Relaxed structures: Cmc21 Bi2GeO5(100) on P63mc MgTe(11-20)

2 cells of Bi2GeO5(100) on 1 of MgTe(11-20), with [011] along [0001]; the film is strained by +3.2% and −3.2% in the plane and +0.5% along its normal. The learned potential PET-MAD placed the film on the substrate, for up to three pairs of terminations. DFT then relaxed up to 6 Å on each side of the interface, with the rest of the substrate held and the rest of the film rigid, and the same atoms of each slab alone.

The interface (24 Bi, 12 Ge, 16 Mg, 60 O and 16 Te atoms), relaxed in r2SCAN+rVV10:
128
Lattice="7.4361 0 0 0 7.8884 0 0 0 56" pbc="T T F"
Te 4.574 1.471 7.523
Te 0.86 6.427 7.526
Mg 7.114 0.871 8.244
Mg 3.399 7.025 8.246
Mg 3.771 2.609 9.909
Mg 0.056 5.284 9.906
Te 0.951 2.617 9.98
Te 4.671 5.275 9.977
Mg 0.02 1.315 12.256
Te 4.665 1.315 12.256
Te 0.947 6.574 12.256
Mg 3.738 6.574 12.256
Te 0.947 2.63 14.533
Mg 3.738 2.63 14.533
Mg 0.02 5.259 14.533
Te 4.665 5.259 14.533
Mg 0.02 1.315 16.811
Te 4.665 1.315 16.811
Te 0.947 6.574 16.811
Mg 3.738 6.574 16.811
Te 1.013 2.683 18.966
Mg 3.807 2.653 19.119
Mg 0.007 5.274 19.092
Te 4.654 5.316 19.159
Mg 0.047 1.236 21.104
Te 4.745 1.391 21.432
Te 0.951 6.541 21.387
Mg 3.746 6.676 21.446
Te 1.171 2.896 23.009
Mg 4.072 2.641 23.895
Mg 0.002 5.661 23.907
Te 4.515 5.641 23.957
O 0.933 7.124 25.053
O 3.17 1.32 25.17
O 5.498 2.561 25.314
Bi 1.069 1.386 25.427
O 0.223 4.559 25.589
Bi 5.792 4.279 26.542
Bi 1.735 5.802 26.52
Bi 4.674 0.993 26.617
O 3.768 2.652 27.601
O 6.615 2.677 27.793
O 0.087 6.28 27.82
O 3.056 7.404 27.797
O 1.588 3.627 29.017
Ge 3.338 3.333 29.136
O 4.087 4.969 29.062
Ge 0.145 2.599 29.212
Ge 3.844 6.744 29.199
Ge 7.179 7.207 29.239
O 5.432 7.573 29.158
O 0.604 0.87 29.31
O 3.704 2.566 30.642
O 6.904 3.031 30.75
O -0.001 6.444 30.775
O 3.175 7.022 30.769
Bi 5.504 1.31 31.804
Bi 1.785 5.254 31.804
Bi 1.962 1.064 31.859
Bi 5.68 5.008 31.859
O 3.704 1.021 33.125
O 1.844 2.993 33.121
O 5.489 3.091 33.076
O 7.422 4.965 33.125
O 5.562 6.937 33.121
O 1.771 7.035 33.076
O 7.346 1.117 33.174
O 3.628 5.061 33.174
Bi 0.098 3.036 34.385
Bi 3.64 3.28 34.445
Bi 3.816 6.98 34.385
Bi 7.358 7.224 34.445
O 5.59 0.555 35.53
O 1.256 1.082 35.532
O 1.872 4.499 35.53
O 4.974 5.026 35.532
Ge 1.986 0.747 37.063
Ge 5.274 1.301 37.061
O 3.519 1.66 37.064
O 6.068 2.917 37.065
Ge 5.704 4.691 37.063
Ge 1.556 5.246 37.061
O 7.237 5.604 37.064
O 2.35 6.862 37.065
O 5.591 0.547 38.588
O 1.255 1.084 38.595
O 1.873 4.491 38.588
O 4.973 5.028 38.595
Bi 0.103 3.036 39.737
Bi 3.645 3.282 39.681
Bi 3.821 6.98 39.737
Bi 7.363 7.226 39.681
O 3.703 1.021 40.998
O 7.348 1.118 40.953
O 1.845 2.993 41.003
O 7.421 4.965 40.998
O 3.63 5.063 40.953
O 5.563 6.937 41.003
O 5.487 3.089 41.052
O 1.769 7.034 41.052
Bi 1.957 1.064 42.263
Bi 5.499 1.308 42.323
Bi 5.675 5.008 42.263
Bi 1.781 5.252 42.323
O 3.713 2.701 43.306
O 7.076 2.918 43.296
O 7.431 6.645 43.306
O 3.358 6.862 43.296
Ge 0.103 2.65 44.947
Ge 3.821 6.594 44.947
Ge 3.429 3.162 44.961
Ge 7.147 7.106 44.961
O 0.348 0.875 45.24
O 1.677 3.403 45.25
O 4.066 4.819 45.24
O 5.395 7.347 45.25
O 3.881 1.912 46.074
O 6.358 3.2 46.082
O 0.163 5.856 46.074
O 2.64 7.144 46.082
Bi 2.116 0.865 47.554
Bi 5.439 1.445 47.584
Bi 5.834 4.809 47.554
Bi 1.721 5.389 47.584
O 3.884 0.376 48.464
O 4.845 3.21 48.454
O 0.166 4.321 48.464
O 1.127 7.154 48.454

The strained slab of Cmc21 Bi2GeO5(100) alone (24 Bi, 12 Ge and 60 O atoms), relaxed in r2SCAN+rVV10:
96
Lattice="7.4361 0 0 0 7.8884 0 0 0 38.4" pbc="T T F"
Bi 0.278 2.099 7.646
O 5.337 2.687 7.699
O 7.267 4.908 7.73
O 7.037 0.178 8.123
O 2.256 1.457 8.141
Bi 1.02 6.539 8.443
Bi 4.179 1.024 8.746
Bi 5.635 4.356 8.926
O 7.099 2.901 9.712
O 3.038 7.123 10.007
O 4.254 2.533 10.246
O 0.065 6.074 10.265
O 0.573 0.833 11.387
Ge 0.243 2.578 11.351
O 1.745 3.504 11.393
O 5.377 7.575 11.4
O 4.21 4.922 11.543
Ge 3.817 6.682 11.471
Ge 7.104 7.199 11.532
Ge 3.474 3.295 11.587
O 6.759 3.038 12.736
O 3.142 7.035 13.03
O 3.723 2.579 13.138
O 7.407 6.541 13.108
Bi 1.973 1.081 14.145
Bi 5.515 1.328 14.089
Bi 5.691 5.026 14.145
Bi 1.797 5.272 14.089
O 3.715 1.039 15.411
O 1.855 3.011 15.406
O 5.5 3.108 15.361
O 7.433 4.983 15.411
O 5.573 6.955 15.406
O 1.782 7.053 15.361
O 7.357 1.135 15.46
O 3.639 5.079 15.46
Bi 0.11 3.054 16.671
Bi 3.652 3.298 16.731
Bi 3.828 6.998 16.671
Bi 7.37 7.242 16.731
O 5.601 0.573 17.816
O 1.267 1.1 17.817
O 1.883 4.517 17.816
O 4.985 5.044 17.817
Ge 1.998 0.765 19.349
Ge 5.285 1.319 19.347
Ge 5.716 4.709 19.349
Ge 1.567 5.263 19.347
O 3.531 1.678 19.35
O 6.08 2.935 19.351
O 7.249 5.622 19.35
O 2.361 6.88 19.351
O 5.602 0.565 20.873
O 1.266 1.102 20.881
O 1.884 4.509 20.873
O 4.984 5.046 20.881
Bi 0.114 3.054 22.023
Bi 3.656 3.3 21.967
Bi 3.832 6.998 22.023
Bi 7.374 7.244 21.967
O 7.359 1.136 23.239
O 3.641 5.08 23.239
O 3.714 1.039 23.284
O 1.856 3.011 23.289
O 5.498 3.107 23.337
O 7.432 4.983 23.284
O 5.574 6.955 23.289
O 1.78 7.051 23.337
Bi 1.969 1.082 24.549
Bi 5.687 5.026 24.549
Bi 5.511 1.326 24.609
Bi 1.793 5.27 24.609
O 3.725 2.719 25.592
O 7.087 2.936 25.581
O 0.007 6.663 25.592
O 3.369 6.88 25.581
Ge 0.114 2.668 27.233
Ge 3.44 3.18 27.247
Ge 3.832 6.612 27.233
Ge 7.158 7.124 27.247
O 0.359 0.893 27.526
O 1.688 3.421 27.536
O 4.077 4.837 27.526
O 5.406 7.365 27.536
O 3.892 1.93 28.359
O 6.37 3.218 28.368
O 0.174 5.874 28.359
O 2.652 7.162 28.368
Bi 2.127 0.882 29.84
Bi 5.845 4.827 29.84
Bi 5.45 1.463 29.869
Bi 1.732 5.407 29.869
O 3.895 0.394 30.75
O 4.856 3.228 30.74
O 0.177 4.338 30.75
O 1.138 7.172 30.74
